Relaxed structures: Fm-3m ScS(100) on R-3c Ti2O3(01-12)

2 cells of ScS(100) on 1 of Ti2O3(01-12), with [010] along [2-1-10]; the film is strained by +4.7% and −2.2% in the plane and −0.1% along its normal. The learned potential PET-MAD placed the film on the substrate, for up to three pairs of terminations. DFT then relaxed up to 6 Å on each side of the interface, with the rest of the substrate held and the rest of the film rigid, and the same atoms of each slab alone.

The interface (24 O, 10 S, 10 Sc and 16 Ti atoms), relaxed in r2SCAN+rVV10:
60
Lattice="5.09 0 0 0 5.4497 0 0 0 40.32" pbc="T T F"
O 3.377 0.834 7.207
O 4.262 3.56 7.199
Ti 2.744 2.543 7.767
Ti 4.895 5.265 7.773
O 0.976 1.378 8.254
O 1.573 4.102 8.26
Ti 2.565 0.233 8.989
Ti 5.071 2.956 8.983
O 3.342 2.046 9.57
O 4.292 4.769 9.572
O 1.749 0.141 10.891
O 0.797 2.864 10.889
Ti 2.517 1.969 11.39
Ti 0.028 4.691 11.39
O 4.146 0.87 12.067
O 3.489 3.595 12.067
Ti 0 2.497 12.77
Ti 2.545 5.222 12.77
O 1.744 1.617 13.235
O 0.801 4.342 13.235
O 4.289 2.499 14.612
O 3.346 5.224 14.612
Ti 2.545 1.619 15.077
Ti 0 4.344 15.077
O 0.947 0.516 15.773
O 1.598 3.241 15.773
Ti 0.001 2.142 16.47
Ti 2.543 4.867 16.469
O 3.357 1.251 16.934
O 4.279 3.976 16.934
O 0.806 2.141 18.313
O 1.74 4.866 18.314
Ti 2.563 1.235 18.787
Ti 5.073 3.959 18.786
O 4.145 0.125 19.514
O 3.492 2.85 19.514
Ti 0.1 1.713 20.17
Ti 2.448 4.438 20.171
O 1.875 0.891 20.631
O 0.672 3.616 20.63
S 4.924 1.079 22.641
S 2.712 3.804 22.642
Sc 2.385 1.074 22.665
Sc 0.161 3.799 22.664
Sc 5.061 1.125 25.243
Sc 2.576 3.85 25.243
S 2.521 1.116 25.266
S 0.025 3.841 25.265
S 0.001 1.108 27.857
Sc 2.546 1.108 27.857
Sc 0.001 3.833 27.857
S 2.546 3.833 27.857
S 2.542 1.102 30.395
S 5.087 3.826 30.395
Sc 5.089 1.104 30.477
Sc 2.544 3.829 30.477
Sc 2.542 1.104 32.849
Sc 5.087 3.829 32.849
S 5.087 1.105 33.153
S 2.542 3.83 33.153

The strained slab of Fm-3m ScS(100) alone (10 S and 10 Sc atoms), relaxed in r2SCAN+rVV10:
20
Lattice="5.09 0 0 0 5.4497 0 0 0 24" pbc="T T F"
S 0.003 1.048 6.668
S 2.548 3.773 6.668
Sc 2.548 1.048 6.991
Sc 0.003 3.772 6.991
Sc 0.004 1.049 9.345
Sc 2.549 3.771 9.345
S 2.549 1.047 9.454
S 0.004 3.774 9.454
S 0.006 1.052 12.003
Sc 2.551 1.052 12.003
Sc 0.006 3.777 12.003
S 2.551 3.777 12.003
S 2.547 1.046 14.541
S 0.002 3.77 14.541
Sc 0.004 1.048 14.623
Sc 2.549 3.772 14.623
Sc 2.547 1.048 16.995
Sc 0.002 3.773 16.995
S 0.002 1.049 17.299
S 2.547 3.774 17.299
